Relaxed structures: Pnma Cr3C2(001) on F-43m CuI(110)

5 cells of Cr3C2(001) on 3 of CuI(110), with [1-10] along [001]; the film is strained by +2.6% and −2.2% in the plane and +0.1% along its normal. The learned potential PET-MAD placed the film on the substrate, for up to three pairs of terminations. DFT then relaxed up to 6 Å on each side of the interface, with the rest of the substrate held and the rest of the film rigid, and the same atoms of each slab alone.

The interface (40 C, 60 Cr, 27 Cu and 27 I atoms), relaxed in r2SCAN+rVV10:
154
Lattice="0 5.9851 0 -12.6964 0 0 0 0 43.2" pbc="T T F"
I -10.597 1.431 7.128
I -6.365 1.431 7.128
I -2.132 1.431 7.128
Cu -8.482 0.667 8.32
Cu -4.25 0.667 8.32
Cu -0.018 0.667 8.32
Cu -10.559 2.717 9.311
Cu -6.327 2.717 9.311
Cu -2.095 2.717 9.311
I -12.683 4.346 9.443
I -8.451 4.346 9.443
I -4.219 4.346 9.443
Cu -12.69 5.941 11.444
Cu -8.458 5.941 11.444
Cu -4.226 5.941 11.444
I -10.576 1.448 11.566
I -6.344 1.448 11.566
I -2.112 1.448 11.566
Cu -10.58 2.993 13.64
Cu -6.348 2.993 13.64
Cu -2.116 2.993 13.64
I -8.464 4.489 13.64
I -4.232 4.489 13.64
I 0 4.489 13.64
Cu -8.464 0 15.756
Cu -4.232 0 15.756
Cu 0 0 15.756
I -10.58 1.496 15.756
I -6.348 1.496 15.756
I -2.116 1.496 15.756
Cu -10.58 2.993 17.872
Cu -6.348 2.993 17.872
Cu -2.116 2.993 17.872
I -8.464 4.489 17.872
I -4.232 4.489 17.872
I 0 4.489 17.872
Cu -4.19 0.039 19.945
Cu -0.004 0.021 19.982
I -10.563 1.479 19.985
I -6.359 1.467 19.963
I -2.107 1.529 19.955
Cu -8.472 5.954 20.011
Cu -6.364 3.116 21.912
Cu -2.205 3.229 22.003
I -12.627 4.444 22.042
I -4.337 4.646 22.145
Cu -10.597 2.845 22.193
I -8.535 4.44 22.174
I -2.067 1.475 23.839
I -10.642 1.09 24.187
I -6.309 1.712 24.176
Cu -2.966 4.27 24.417
Cu -0.626 5.277 24.442
Cu -7.969 4.4 24.729
Cr -7.227 0.359 26.3
Cr -4.733 1.567 26.35
Cr -2.227 2.828 26.286
Cr -9.842 5.202 26.294
Cr -12.381 4.042 26.372
Cr -12.064 0.483 26.501
Cr -9.547 1.718 26.516
Cr -6.982 2.876 26.489
Cr -4.44 4.083 26.546
Cr -1.943 5.258 26.534
C -7.972 4.631 26.741
C -0.377 2.301 26.799
C -10.541 3.493 26.778
C -5.417 5.801 26.806
C -2.92 1.111 26.892
C -7.978 1.757 27.729
C -10.524 0.58 27.772
C -5.451 2.938 27.761
C -2.916 4.132 27.811
C -0.374 5.358 27.792
Cr -1.294 1.094 28.041
Cr -11.478 2.304 28.062
Cr -8.947 3.499 28.055
Cr -6.408 4.676 28.079
Cr -3.864 5.87 28.084
Cr -6.114 1.147 28.39
Cr -3.553 2.359 28.414
Cr -1.029 3.553 28.388
Cr -11.186 4.761 28.394
Cr -8.66 5.959 28.367
C -2.514 0.372 29.602
C -12.674 1.577 29.579
C -10.14 2.771 29.581
C -7.609 3.962 29.577
C -5.07 5.16 29.603
Cr -10.66 0.799 29.838
Cr -8.126 1.986 29.83
Cr -5.579 3.176 29.838
Cr -0.508 5.582 29.846
Cr -3.04 4.387 29.857
Cr -4.324 0.807 30.392
Cr -1.781 2.005 30.387
Cr -11.94 3.206 30.39
Cr -9.403 4.399 30.384
Cr -6.877 5.592 30.386
C -8.874 0.384 30.664
C -6.342 1.583 30.669
C -3.793 2.775 30.666
C -1.249 3.972 30.666
C -11.412 5.175 30.664
Cr -12.457 1.147 31.807
Cr -9.918 2.344 31.807
Cr -7.379 3.541 31.807
Cr -4.839 4.738 31.807
Cr -2.3 5.935 31.807
Cr -7.679 1.116 32.186
Cr -5.14 2.313 32.186
Cr -2.601 3.51 32.186
Cr -0.061 4.707 32.186
Cr -10.218 5.904 32.186
C -4.167 0.539 32.41
C -1.627 1.736 32.41
C -11.785 2.933 32.41
C -9.245 4.13 32.41
C -6.706 5.327 32.41
C -9.201 1.001 33.535
C -6.662 2.198 33.535
C -4.122 3.395 33.535
C -1.583 4.592 33.535
C -11.74 5.789 33.535
Cr -5.702 0.439 33.767
Cr -3.162 1.637 33.767
Cr -0.623 2.833 33.767
Cr -10.78 4.03 33.767
Cr -8.241 5.228 33.767
Cr -0.937 0.435 33.993
Cr -11.094 1.632 33.993
Cr -8.555 2.829 33.993
Cr -6.016 4.027 33.993
Cr -3.477 5.223 33.993
C -7.097 0.087 35.332
C -4.558 1.284 35.332
C -2.019 2.481 35.332
C -12.176 3.678 35.332
C -9.636 4.875 35.332
Cr -9.119 0.806 35.528
Cr -6.58 2.003 35.528
Cr -4.041 3.2 35.528
Cr -1.502 4.397 35.528
Cr -11.659 5.594 35.528
Cr -2.66 0.717 35.922
Cr -0.12 1.914 35.922
Cr -10.277 3.111 35.922
Cr -7.738 4.308 35.922
Cr -5.199 5.505 35.922
C -0.784 0.107 36.079
C -10.941 1.304 36.079
C -8.402 2.502 36.079
C -5.863 3.698 36.079
C -3.323 4.896 36.079

The strained slab of Pnma Cr3C2(001) alone (40 C and 60 Cr atoms), relaxed in r2SCAN+rVV10:
100
Lattice="0 5.9851 0 -12.6964 0 0 0 0 23.04" pbc="T T F"
Cr -7.291 0.451 6.666
Cr -4.752 1.648 6.666
Cr -2.212 2.845 6.666
Cr -12.37 4.042 6.666
Cr -9.83 5.239 6.666
Cr -12.045 0.468 6.855
Cr -9.506 1.665 6.855
Cr -6.966 2.862 6.855
Cr -4.427 4.059 6.855
Cr -1.888 5.256 6.854
C -2.89 1.063 7.062
C -0.35 2.26 7.063
C -10.508 3.457 7.062
C -7.968 4.654 7.063
C -5.429 5.851 7.063
C -10.511 0.562 8.105
C -7.972 1.759 8.105
C -5.433 2.956 8.105
C -2.893 4.153 8.105
C -0.354 5.35 8.105
Cr -1.314 1.101 8.355
Cr -11.47 2.298 8.355
Cr -8.932 3.495 8.355
Cr -6.392 4.692 8.355
Cr -3.853 5.889 8.355
Cr -6.092 1.148 8.702
Cr -3.553 2.345 8.702
Cr -1.013 3.542 8.702
Cr -11.171 4.739 8.702
Cr -8.631 5.936 8.702
C -2.519 0.391 9.88
C -12.676 1.588 9.88
C -10.137 2.785 9.88
C -7.598 3.982 9.88
C -5.059 5.179 9.88
Cr -10.653 0.801 10.154
Cr -8.114 1.998 10.154
Cr -5.574 3.195 10.154
Cr -3.035 4.392 10.154
Cr -0.496 5.589 10.154
Cr -4.309 0.804 10.7
Cr -1.77 2.001 10.7
Cr -11.927 3.198 10.7
Cr -9.387 4.395 10.7
Cr -6.848 5.592 10.7
C -8.864 0.387 10.973
C -6.325 1.584 10.973
C -3.786 2.781 10.973
C -1.246 3.978 10.973
C -11.404 5.175 10.973
Cr -12.449 1.152 12.116
Cr -9.91 2.349 12.116
Cr -7.371 3.546 12.116
Cr -4.831 4.743 12.116
Cr -2.292 5.94 12.116
Cr -7.671 1.121 12.496
Cr -5.132 2.318 12.496
Cr -2.593 3.515 12.496
Cr -0.053 4.712 12.496
Cr -10.21 5.909 12.496
C -4.159 0.544 12.72
C -1.619 1.741 12.72
C -11.777 2.938 12.72
C -9.237 4.135 12.72
C -6.698 5.332 12.72
C -9.193 1.006 13.845
C -6.654 2.203 13.845
C -4.114 3.4 13.845
C -1.575 4.597 13.845
C -11.732 5.794 13.845
Cr -5.693 0.445 14.076
Cr -3.154 1.642 14.076
Cr -0.615 2.839 14.076
Cr -10.772 4.036 14.076
Cr -8.233 5.233 14.076
Cr -0.929 0.441 14.302
Cr -11.086 1.638 14.302
Cr -8.547 2.835 14.302
Cr -6.008 4.032 14.302
Cr -3.469 5.229 14.302
C -7.089 0.092 15.641
C -4.55 1.29 15.641
C -2.011 2.487 15.641
C -12.168 3.684 15.641
C -9.629 4.881 15.641
Cr -9.111 0.811 15.838
Cr -6.572 2.008 15.838
Cr -4.033 3.205 15.838
Cr -1.494 4.402 15.838
Cr -11.651 5.599 15.838
Cr -2.652 0.723 16.231
Cr -0.112 1.92 16.231
Cr -10.269 3.117 16.231
Cr -7.73 4.314 16.231
Cr -5.191 5.511 16.231
C -0.776 0.113 16.388
C -10.933 1.31 16.388
C -8.394 2.507 16.388
C -5.855 3.704 16.388
C -3.315 4.901 16.388

The interface (40 C, 60 Cr, 27 Cu and 27 I atoms), relaxed in r2SCAN+rVV10:
154
Lattice="0 5.9851 0 -12.6964 0 0 0 0 43.2" pbc="T T F"
I -10.597 1.431 6.917
I -6.365 1.431 6.917
I -2.132 1.431 6.917
Cu -8.482 0.667 8.109
Cu -4.25 0.667 8.109
Cu -0.018 0.667 8.109
Cu -10.559 2.717 9.1
Cu -6.327 2.717 9.1
Cu -2.095 2.717 9.1
I -12.683 4.346 9.232
I -8.451 4.346 9.232
I -4.219 4.346 9.232
Cu -12.69 5.941 11.233
Cu -8.458 5.941 11.233
Cu -4.226 5.941 11.233
I -10.576 1.448 11.355
I -6.344 1.448 11.355
I -2.112 1.448 11.355
Cu -10.58 2.993 13.429
Cu -6.348 2.993 13.429
Cu -2.116 2.993 13.429
I -8.464 4.489 13.429
I -4.232 4.489 13.429
I 0 4.489 13.429
Cu -8.464 0 15.545
Cu -4.232 0 15.545
Cu 0 0 15.545
I -10.58 1.496 15.545
I -6.348 1.496 15.545
I -2.116 1.496 15.545
Cu -10.58 2.993 17.661
Cu -6.348 2.993 17.661
Cu -2.116 2.993 17.661
I -8.464 4.489 17.661
I -4.232 4.489 17.661
I 0 4.489 17.661
I -2.103 1.445 19.68
I -6.341 1.476 19.748
I -10.559 1.492 19.79
Cu -12.684 5.938 19.826
Cu -4.218 5.933 19.829
Cu -8.449 5.971 19.805
Cu -6.359 3.094 21.727
Cu -2.111 3.065 21.706
Cu -10.526 3.185 21.709
I -12.682 4.498 21.95
I -4.24 4.46 21.921
I -8.407 4.641 22.085
I -2.219 1.131 23.48
I -6.254 1.456 23.858
I -10.362 1.926 24.016
Cu -8.141 5.66 24.557
Cu -0.161 1.761 24.702
Cu -4.099 1.115 25.19
C -8.234 5.468 26.492
Cr -6.31 0.107 26.609
C -0.581 1.898 26.588
Cr -11.376 2.493 26.646
C -3.131 3.106 26.551
C -5.676 4.301 26.566
C -10.773 0.664 26.702
Cr -8.91 1.305 26.67
Cr -1.259 3.723 26.709
Cr -3.78 4.897 26.7
Cr -12.6 0.16 27.108
Cr -2.413 1.4 27.088
Cr -4.968 2.618 27.103
Cr -7.512 3.774 27.071
Cr -10.05 4.95 27.091
C -4.436 0.698 27.275
C -9.503 3.06 27.332
C -12.035 4.234 27.337
C -1.882 5.468 27.314
C -6.987 1.858 27.352
Cr -0.439 2.187 28.637
Cr -2.998 3.374 28.637
Cr -5.548 4.59 28.63
Cr -8.066 5.788 28.593
Cr -10.61 0.988 28.659
Cr -5.851 1.008 28.832
Cr -8.377 2.205 28.845
Cr -3.305 5.788 28.84
Cr -10.911 3.401 28.861
Cr -0.767 4.581 28.86
C -12.499 0.375 29.105
C -2.337 1.575 29.104
C -4.883 2.776 29.106
C -7.419 3.979 29.09
C -9.945 5.169 29.105
C -7.372 1.102 30.201
C -9.91 2.301 30.212
C -12.456 3.494 30.211
C -2.304 4.694 30.201
C -4.838 5.894 30.197
Cr -1.332 0.488 30.436
Cr -3.875 1.678 30.427
Cr -6.417 2.882 30.43
Cr -8.944 4.076 30.429
Cr -11.487 5.271 30.436
Cr -9.246 0.502 30.789
Cr -11.792 1.698 30.803
Cr -1.636 2.894 30.799
Cr -4.179 4.096 30.792
Cr -6.714 5.295 30.788
C -2.677 0.936 31.959
C -5.217 2.133 31.959
C -7.756 3.33 31.959
C -10.295 4.527 31.959
C -0.138 5.724 31.959
Cr -4.7 0.158 32.221
Cr -7.24 1.355 32.221
Cr -9.779 2.552 32.221
Cr -12.318 3.749 32.221
Cr -2.161 4.946 32.221
Cr -11.034 0.168 32.767
Cr -0.877 1.365 32.767
Cr -3.417 2.562 32.767
Cr -5.956 3.759 32.767
Cr -8.495 4.956 32.767
C -9.025 0.938 33.031
C -11.564 2.135 33.031
C -1.407 3.332 33.031
C -3.946 4.529 33.031
C -6.486 5.726 33.031
Cr -2.918 0.49 34.209
Cr -5.457 1.687 34.209
Cr -7.997 2.884 34.209
Cr -10.536 4.081 34.209
Cr -0.379 5.278 34.209
Cr -7.684 0.452 34.595
Cr -10.223 1.649 34.595
Cr -0.066 2.846 34.595
Cr -2.605 4.043 34.595
Cr -5.144 5.24 34.595
C -1.033 1.113 34.813
C -3.572 2.31 34.813
C -6.112 3.507 34.813
C -8.651 4.704 34.813
C -11.19 5.901 34.813
C -6.116 0.422 35.837
C -8.655 1.619 35.837
C -11.194 2.816 35.837
C -1.037 4.013 35.837
C -3.576 5.21 35.837
Cr -12.199 1 36.086
Cr -2.042 2.197 36.086
Cr -4.581 3.394 36.086
Cr -7.121 4.591 36.086
Cr -9.66 5.788 36.086
Cr -4.263 1 36.267
Cr -6.802 2.197 36.267
Cr -9.341 3.394 36.267
Cr -11.88 4.591 36.267
Cr -1.723 5.788 36.267

The strained slab of Pnma Cr3C2(001) alone (40 C and 60 Cr atoms), relaxed in r2SCAN+rVV10:
100
Lattice="0 5.9851 0 -12.6964 0 0 0 0 23.04" pbc="T T F"
C -10.72 0.743 6.704
C -0.563 1.94 6.704
C -3.103 3.137 6.704
C -5.642 4.334 6.704
C -8.181 5.531 6.704
Cr -6.308 0.14 6.84
Cr -8.847 1.337 6.84
Cr -11.387 2.534 6.84
Cr -1.23 3.731 6.84
Cr -3.769 4.928 6.839
Cr -12.554 0.227 7.199
Cr -2.397 1.424 7.199
Cr -4.936 2.621 7.199
Cr -7.476 3.818 7.199
Cr -10.015 5.015 7.199
C -4.394 0.723 7.419
C -6.933 1.92 7.419
C -9.472 3.117 7.419
C -12.012 4.314 7.419
C -1.855 5.511 7.419
Cr -10.59 1.014 8.766
Cr -0.433 2.211 8.766
Cr -2.973 3.408 8.766
Cr -5.512 4.605 8.766
Cr -8.051 5.802 8.766
Cr -5.817 1.033 8.968
Cr -8.356 2.23 8.967
Cr -10.895 3.427 8.968
Cr -0.738 4.624 8.967
Cr -3.277 5.821 8.967
C -12.472 0.405 9.219
C -2.316 1.602 9.219
C -4.855 2.799 9.219
C -7.394 3.996 9.219
C -9.933 5.193 9.219
C -7.352 1.132 10.323
C -9.891 2.329 10.323
C -12.43 3.526 10.323
C -2.273 4.723 10.323
C -4.812 5.92 10.323
Cr -1.308 0.514 10.55
Cr -3.847 1.711 10.55
Cr -6.386 2.908 10.55
Cr -8.926 4.105 10.55
Cr -11.465 5.302 10.55
Cr -9.229 0.535 10.927
Cr -11.768 1.732 10.927
Cr -1.611 2.929 10.927
Cr -4.15 4.126 10.927
Cr -6.689 5.323 10.927
C -2.651 0.972 12.08
C -5.19 2.169 12.08
C -7.729 3.366 12.08
C -10.268 4.563 12.08
C -0.111 5.76 12.08
Cr -4.673 0.193 12.342
Cr -7.213 1.39 12.342
Cr -9.752 2.587 12.342
Cr -12.291 3.784 12.342
Cr -2.134 4.981 12.342
Cr -11.008 0.203 12.887
Cr -0.85 1.401 12.887
Cr -3.39 2.598 12.887
Cr -5.929 3.795 12.887
Cr -8.468 4.992 12.887
C -8.998 0.974 13.152
C -11.537 2.171 13.152
C -1.38 3.368 13.152
C -3.92 4.565 13.152
C -6.459 5.762 13.152
Cr -2.891 0.526 14.33
Cr -5.43 1.723 14.33
Cr -7.97 2.92 14.33
Cr -10.509 4.117 14.33
Cr -0.352 5.314 14.33
Cr -7.657 0.488 14.716
Cr -10.196 1.685 14.716
Cr -0.039 2.882 14.716
Cr -2.578 4.079 14.716
Cr -5.118 5.276 14.716
C -1.006 1.149 14.934
C -3.546 2.346 14.934
C -6.085 3.543 14.934
C -8.624 4.74 14.934
C -11.163 5.937 14.934
C -6.089 0.458 15.958
C -8.628 1.655 15.958
C -11.167 2.852 15.958
C -1.01 4.049 15.958
C -3.549 5.246 15.958
Cr -12.172 1.035 16.207
Cr -2.015 2.232 16.207
Cr -4.554 3.429 16.207
Cr -7.094 4.627 16.207
Cr -9.633 5.824 16.207
Cr -4.236 1.036 16.388
Cr -6.775 2.233 16.388
Cr -9.314 3.43 16.388
Cr -11.854 4.627 16.388
Cr -1.696 5.824 16.388
